Relaxed surfaces of Ti4GaN2 (Cmcm)

Miller indices refer to the conventional cell with roughly a = 3.1 Å, b = 10.4 Å, c = 10.8 Å. A slab's termination, or an adsorbate's site, needn't be the most stable one. Unless it was free, the lattice is the bulk crystal's, which may come from another functional.

A (130) slab with Cl added as an adsorbate (ClGa8N16Ti32), relaxed in RPBE with the first 32 atoms held:
57
Lattice="7.0465 0 0 0 10.8834 0 0 0 23.2437" pbc="T T F"
Ga 6.847 8.163 5.87
Ti 4.857 6.52 6.458
Ti 2.4 8.163 6.464
Ti 4.857 9.805 6.458
N 2.833 6.119 6.657
N 2.833 10.206 6.657
N 5.641 0.696 6.987
N 5.641 4.746 6.987
Ti 0.686 5.524 7.058
Ti 0.686 10.801 7.058
Ga 1.549 2.721 7.286
Ti 3.637 1.116 7.414
Ti 6.021 2.721 7.373
Ti 3.637 4.325 7.414
Ga 4.804 8.163 8.456
Ti 0.352 8.163 8.586
Ti 2.748 6.545 8.739
Ti 2.748 9.78 8.739
N 0.695 6.098 9.012
N 0.695 10.227 9.012
Ti 5.647 0.005 9.226
Ti 5.647 5.437 9.226
N 3.557 0.68 9.437
N 3.557 4.761 9.437
Ti 1.535 1.15 9.726
Ti 3.946 2.721 9.748
Ti 1.535 4.292 9.726
Ga 6.501 2.721 9.913
Ga 2.707 8.163 10.831
Ti 0.627 6.592 11.018
Ti 5.262 8.163 10.996
Ti 0.627 9.733 11.018
N 5.657 6.125 11.324
N 5.657 10.2 11.324
Ti 3.574 0.003 11.516
Ti 3.574 5.439 11.516
N 1.47 0.656 11.721
N 1.47 4.786 11.721
Ti 6.463 1.112 11.999
Ti 6.463 4.329 11.999
Ti 1.807 2.721 12.142
Ga 4.401 2.721 12.279
Ga 0.678 8.163 13.32
Ti 5.572 6.564 13.373
Ti 3.238 8.163 13.437
Ti 5.572 9.761 13.373
Ti 1.491 0.095 13.662
Ti 1.491 5.347 13.662
N 3.529 6.056 13.68
N 3.529 10.269 13.68
N 6.386 0.687 14.083
N 6.386 4.754 14.083
Ti 4.37 1.092 14.282
Ti 6.833 2.721 14.277
Ti 4.37 4.35 14.282
Ga 2.373 2.721 14.865
Cl 4.986 8.163 15.328
